Relaxed structures: Pnma PdSi(101) on P63/mmc Ru(10-10)

2 cells of PdSi(101) on 5 of Ru(10-10), with [010] along [2-423]; the film is strained by +2.4% and −0.8% in the plane and −0.4% along its normal. The learned potential PET-MAD placed the film on the substrate, for up to three pairs of terminations. DFT then relaxed up to 6 Å on each side of the interface, with the rest of the substrate held and the rest of the film rigid, and the same atoms of each slab alone.

The interface (24 Pd, 50 Ru and 24 Si atoms), relaxed in r2SCAN+rVV10:
98
Lattice="-5.3983 4.2669 0 -2.6992 -8.5338 0 0 0 35.84" pbc="T T F"
Ru -5.397 -5.338 6.791
Ru -2.698 -5.338 6.791
Ru -5.397 -1.071 6.791
Ru -2.698 -1.071 6.791
Ru -5.397 3.196 6.791
Ru -6.746 -3.204 7.453
Ru -4.047 -3.204 7.453
Ru -1.348 -3.204 7.453
Ru -4.047 1.063 7.453
Ru -1.348 1.063 7.453
Ru -4.05 -5.335 8.977
Ru -6.749 -1.068 8.977
Ru -4.05 -1.068 8.977
Ru -1.35 -1.068 8.977
Ru -4.05 3.199 8.977
Ru -2.699 -7.469 9.746
Ru -5.399 -3.202 9.746
Ru -2.699 -3.202 9.746
Ru -5.399 1.065 9.746
Ru -2.699 1.065 9.746
Ru -5.399 -5.334 11.331
Ru -2.7 -5.334 11.331
Ru -5.399 -1.067 11.331
Ru -2.7 -1.067 11.331
Ru -5.399 3.2 11.331
Ru -6.749 -3.197 12.092
Ru -4.048 -3.195 12.098
Ru -1.346 -3.197 12.092
Ru -4.049 1.064 12.109
Ru -1.356 1.061 12.094
Ru -4.05 -5.342 13.654
Ru -6.73 -1.056 13.675
Ru -4.061 -1.06 13.693
Ru -1.336 -1.07 13.691
Ru -4.068 3.21 13.676
Ru -2.706 -7.462 14.429
Ru -5.392 -3.204 14.414
Ru -2.694 -3.188 14.417
Ru -2.712 1.081 14.424
Ru -5.387 1.068 14.456
Ru -5.431 -5.31 15.933
Ru -2.677 -5.332 15.864
Ru -2.691 -1.025 15.949
Ru -5.396 -1.101 16.023
Ru -5.414 3.19 15.994
Ru -3.99 -3.309 16.677
Ru -6.79 -3.211 16.711
Ru -4.052 -7.372 16.785
Ru -1.356 -3.171 16.779
Ru -4.046 1.068 16.775
Si -2.762 -1.846 18.214
Si -5.338 -5.779 18.276
Si -5.489 -0.027 18.424
Pd -2.584 -5.209 18.501
Si -2.771 -7.996 18.638
Pd -5.294 -2.384 18.691
Pd -5.082 2.461 18.901
Pd -2.684 0.409 19.183
Si -4.327 -4.296 20.028
Si -7.02 -2.171 20.299
Si -2.078 -1.626 20.607
Si -4.816 0.51 20.723
Pd -0.437 0.132 21.023
Pd -3.233 2.452 21.034
Pd -2.031 -4.049 21.053
Pd -4.501 -1.971 21.153
Pd -4.409 -4.411 22.641
Pd -3.027 -0.104 22.553
Pd -5.751 1.975 22.562
Si -4.193 -6.813 22.71
Pd -7.145 -2.236 22.659
Si -6.858 -4.681 22.805
Si -1.909 -4.076 23.426
Si -4.608 -1.942 23.426
Si -1.966 -1.505 24.293
Si -4.665 0.629 24.293
Si -2.406 -7.322 24.884
Si -5.105 -5.189 24.884
Pd -3.524 -3.327 25.123
Pd -6.223 -1.194 25.123
Pd -2.188 0.918 25.116
Pd -4.888 3.052 25.116
Pd -3.304 -5.774 26.624
Pd -6.003 -3.64 26.624
Pd -1.977 -1.498 26.66
Pd -4.676 0.635 26.66
Si -1.708 -3.891 26.968
Si -4.408 -1.757 26.968
Si -2.118 0.998 27.565
Si -4.817 3.132 27.565
Si -4.877 -5.007 28.498
Si -7.576 -2.874 28.498
Si -2.65 -2.251 29.026
Si -5.349 -0.118 29.026
Pd -2.394 -4.682 29.084
Pd -5.093 -2.548 29.084
Pd -1.05 -0.423 29.092
Pd -3.749 1.711 29.092

The strained slab of Pnma PdSi(101) alone (24 Pd and 24 Si atoms), relaxed in r2SCAN+rVV10:
48
Lattice="-5.3983 4.2669 0 -2.6992 -8.5338 0 0 0 24" pbc="T T F"
Pd -4.184 1.283 6.749
Pd -2.799 -5.109 6.767
Si -1.211 -3.268 6.823
Pd -5.494 -2.974 6.764
Si -3.906 -1.133 6.821
Pd -1.477 -0.853 6.75
Si -4.375 -6.927 7.308
Si -7.071 -4.788 7.302
Si -4.436 -4.405 8.276
Si -7.133 -2.273 8.275
Si -2.134 -1.637 8.889
Si -4.831 0.495 8.89
Pd -1.862 -4.037 9.196
Pd -4.563 -1.904 9.198
Pd -0.542 0.224 9.223
Pd -3.252 2.366 9.222
Pd -4.359 -4.321 10.744
Pd -7.063 -2.183 10.743
Pd -3.025 -0.072 10.746
Pd -5.725 2.059 10.748
Si -4.144 -6.751 10.957
Si -6.842 -4.615 10.962
Si -1.885 -4.026 11.574
Si -4.584 -1.892 11.574
Si -1.942 -1.455 12.441
Si -4.641 0.678 12.441
Si -2.382 -7.272 13.032
Si -5.081 -5.139 13.032
Pd -3.5 -3.277 13.27
Pd -6.199 -1.144 13.27
Pd -2.164 0.968 13.264
Pd -4.864 3.102 13.264
Pd -3.279 -5.724 14.771
Pd -5.978 -3.59 14.771
Pd -1.953 -1.448 14.808
Pd -4.652 0.685 14.808
Si -1.684 -3.841 15.116
Si -4.383 -1.708 15.116
Si -2.094 1.048 15.713
Si -4.793 3.182 15.713
Si -4.852 -4.957 16.646
Si -7.552 -2.824 16.646
Pd -2.37 -4.632 17.232
Pd -5.069 -2.498 17.232
Si -2.626 -2.201 17.174
Pd -1.025 -0.373 17.24
Si -5.325 -0.068 17.174
Pd -3.725 1.761 17.24
